Relaxed surfaces of ZrNiGa (P-62m)

Miller indices refer to the conventional cell with roughly a = 6.9 Å, c = 3.5 Å. A slab's termination, or an adsorbate's site, needn't be the most stable one. Unless it was free, the lattice is the bulk crystal's, which may come from another functional.

A (11-21) slab (9 Ga, 9 Ni and 9 Zr atoms), relaxed in RPBE with the first 9 atoms held:
27
Lattice="7.7838 0 0 -1.5516 7.6276 0 0 0 21.1562" pbc="T T F"
Ni 5.452 0.322 9.962
Ni -0.772 5.407 9.962
Zr 5.624 3.051 10.203
Zr 1.868 6.12 10.203
Ga 3.15 1.376 10.603
Ga 0.721 3.361 10.603
Zr 0.308 0.377 10.713
Ga 4.71 5.765 11.143
Ni 3.12 3.819 11.194
Ni 5.496 3.361 7.694
Ni 2.198 6.056 7.694
Zr 4.067 1.068 7.897
Zr 0.235 4.199 7.897
Ga 7.001 1.317 8.014
Ga -0.105 7.123 8.014
Ga 3.074 3.762 8.348
Zr 4.889 5.983 8.373
Ni 1.538 1.882 8.738
Ni 7.03 2.194 12.416
Ni 0.749 7.326 12.416
Zr 4.963 0.408 12.662
Zr -0.589 4.945 12.662
Zr 1.899 2.324 13.043
Ga 4.775 3.227 13.243
Ga 2.211 5.323 13.243
Ni 4.648 5.689 13.503
Ga 6.212 7.603 13.564

A (11-21) slab (9 Ga, 9 Ni and 9 Zr atoms), relaxed in RPBE with the first 15 atoms held:
27
Lattice="7.7838 0 0 -1.5516 7.6276 0 0 0 21.1562" pbc="T T F"
Ni 5.496 3.361 6.444
Ni 2.198 6.056 6.444
Zr 4.067 1.068 6.647
Zr 0.235 4.199 6.647
Ga 7.001 1.317 6.764
Ga -0.105 7.123 6.764
Ga 3.074 3.762 7.098
Zr 4.889 5.983 7.123
Ni 1.538 1.882 7.488
Ni 5.452 0.322 8.712
Ni -0.772 5.407 8.712
Zr 5.624 3.051 8.953
Zr 1.868 6.12 8.953
Ga 3.15 1.376 9.353
Ga 0.721 3.361 9.353
Zr 0.327 0.4 9.395
Ni 3.122 3.821 9.824
Ga 4.696 5.747 9.917
Ni 7.024 2.197 11.145
Ni 0.752 7.321 11.145
Zr 4.968 0.411 11.412
Zr -0.587 4.95 11.412
Zr 1.9 2.325 11.764
Ga 4.745 3.246 11.951
Ga 2.235 5.297 11.951
Ni 4.668 5.713 12.285
Ga 6.23 7.624 12.277

A (11-21) slab with C added as an adsorbate (1 C, 9 Ga, 9 Ni and 9 Zr atoms), relaxed in RPBE with the first 14 atoms held:
28
Lattice="7.7838 0 0 -1.5516 7.6276 0 0 0 21.1562" pbc="T T F"
Ga 6.212 7.603 6.343
Ni 4.648 5.689 6.403
Ga 4.775 3.227 6.663
Ga 2.211 5.323 6.663
Zr 1.899 2.324 6.863
Zr 4.963 0.408 7.244
Zr -0.589 4.945 7.244
Ni 7.03 2.194 7.49
Ni 0.749 7.326 7.49
Ni 3.12 3.819 8.712
Ga 4.71 5.765 8.763
Zr 0.308 0.377 9.193
Ga 3.15 1.376 9.303
Ga 0.721 3.361 9.303
Zr 1.858 6.085 9.621
Zr 5.623 2.968 9.7
Ni -0.704 5.407 9.811
Ni 5.336 0.247 10.111
Ni 1.373 1.831 11.194
Ga 3.003 3.85 11.386
Zr 5.074 5.836 11.553
Ga -0.024 7.035 11.851
Zr 0.222 4.165 11.99
Ga 6.884 1.297 12.075
Ni 2.334 6.165 12.083
Zr 3.806 1.25 12.209
Ni 5.432 3.343 12.234
C 3.852 7.466 12.186

A (11-21) slab with C added as an adsorbate (1 C, 9 Ga, 9 Ni and 9 Zr atoms), relaxed in RPBE with the first 15 atoms held:
28
Lattice="7.7838 0 0 -1.5516 7.6276 0 0 0 21.1562" pbc="T T F"
Ni 5.496 3.361 6.444
Ni 2.198 6.056 6.444
Zr 4.067 1.068 6.647
Zr 0.235 4.199 6.647
Ga 7.001 1.317 6.764
Ga -0.105 7.123 6.764
Ga 3.074 3.762 7.098
Zr 4.889 5.983 7.123
Ni 1.538 1.882 7.488
Ni 5.452 0.322 8.712
Ni -0.772 5.407 8.712
Zr 5.624 3.051 8.953
Zr 1.868 6.12 8.953
Ga 3.15 1.376 9.353
Ga 0.721 3.361 9.353
Zr 0.304 0.372 9.399
Ni 3.161 3.869 9.786
Ga 4.722 5.78 9.922
Ni 7.113 2.152 11.25
Ni 0.691 7.399 11.25
Zr 4.905 0.42 11.376
Zr -0.565 4.89 11.376
C 0.845 1.034 11.623
Zr 2.199 2.692 11.859
Ga 4.999 3.162 12.104
Ga 2.103 5.529 12.104
Ni 4.496 5.502 12.247
Ga 5.962 7.297 12.606

A (11-21) slab (9 Ga, 9 Ni and 9 Zr atoms), relaxed in RPBE with the first 14 atoms held:
27
Lattice="7.7838 0 0 -1.5516 7.6276 0 0 0 21.1562" pbc="T T F"
Ga 6.212 7.603 6.343
Ni 4.648 5.689 6.403
Ga 4.775 3.227 6.663
Ga 2.211 5.323 6.663
Zr 1.899 2.324 6.863
Zr 4.963 0.408 7.244
Zr -0.589 4.945 7.244
Ni 7.03 2.194 7.49
Ni 0.749 7.326 7.49
Ni 3.12 3.819 8.712
Ga 4.71 5.765 8.763
Zr 0.308 0.377 9.193
Ga 3.15 1.376 9.303
Ga 0.721 3.361 9.303
Zr 5.605 3.043 9.7
Zr 1.865 6.099 9.7
Ni 5.445 0.326 9.906
Ni -0.766 5.401 9.906
Ni 1.529 1.872 11.169
Zr 4.882 5.975 11.523
Ga 3.065 3.751 11.566
Ga 6.991 1.307 11.887
Ga -0.113 7.111 11.887
Zr 4.066 1.049 11.996
Zr 0.217 4.194 11.996
Ni 5.485 3.348 12.216
Ni 2.187 6.043 12.215
